Relaxed crystal structures

Cs2CuInCl6 (Fm-3m), relaxed in r2SCAN+rVV10:
{"group": "Fm-3m", "cell": {"a": 10.142}, "sites": [["Cs", "8c", 0.25, 0.25, 0.25], ["In", "4a", 0, 0, 0], ["Cu", "4b", 0.5, 0.5, 0.5], ["Cl", "24e", 0.252, 0, 0]]}

Cs2CuGaCl6 (Fm-3m), relaxed in r2SCAN+rVV10:
{"group": "Fm-3m", "cell": {"a": 9.924}, "sites": [["Cs", "8c", 0.25, 0.25, 0.25], ["Ga", "4a", 0, 0, 0], ["Cu", "4b", 0.5, 0.5, 0.5], ["Cl", "24e", 0.244, 0, 0]]}

Cs2SnGeCl6 (Fm-3m), relaxed in r2SCAN+rVV10:
{"group": "Fm-3m", "cell": {"a": 10.745}, "sites": [["Cs", "8c", 0.25, 0.25, 0.25], ["Ge", "4a", 0, 0, 0], ["Sn", "4b", 0.5, 0.5, 0.5], ["Cl", "24e", 0.2434, 0, 0]]}

CsGeCl3 (R3m), relaxed in r2SCAN+rVV10:
{"group": "R3m", "cell": {"a": 9.242, "c": 8.212}, "sites": [["Cs", "3a", 0, 0, 0], ["Ge", "3a", 0, 0, 0.5019], ["Cl", "9b", 0.2113, 0.4226, 0.0203]]}

Cs2CuInCl6 (R-3m), relaxed in r2SCAN+rVV10:
{"group": "R-3m", "cell": {"a": 7.228, "c": 35.707}, "sites": [["Cs", "6c", 0, 0, 0.1255], ["Cs", "6c", 0, 0, 0.2906], ["Cu", "6c", 0, 0, 0.41], ["In", "3a", 0, 0, 0], ["In", "3b", 0, 0, 0.5], ["Cl", "18h", 0.1607, 0.8393, 0.4577], ["Cl", "18h", 0.166, 0.834, 0.6253]]}

Cs2CuInCl6 (P-3m1), relaxed in r2SCAN+rVV10:
{"group": "P-3m1", "cell": {"a": 7.226, "c": 6.074}, "sites": [["Cs", "2d", "1/3", "2/3", 0.2441], ["Cu", "1a", 0, 0, 0], ["In", "1b", 0, 0, 0.5], ["Cl", "6i", 0.1629, 0.8371, 0.7454]]}
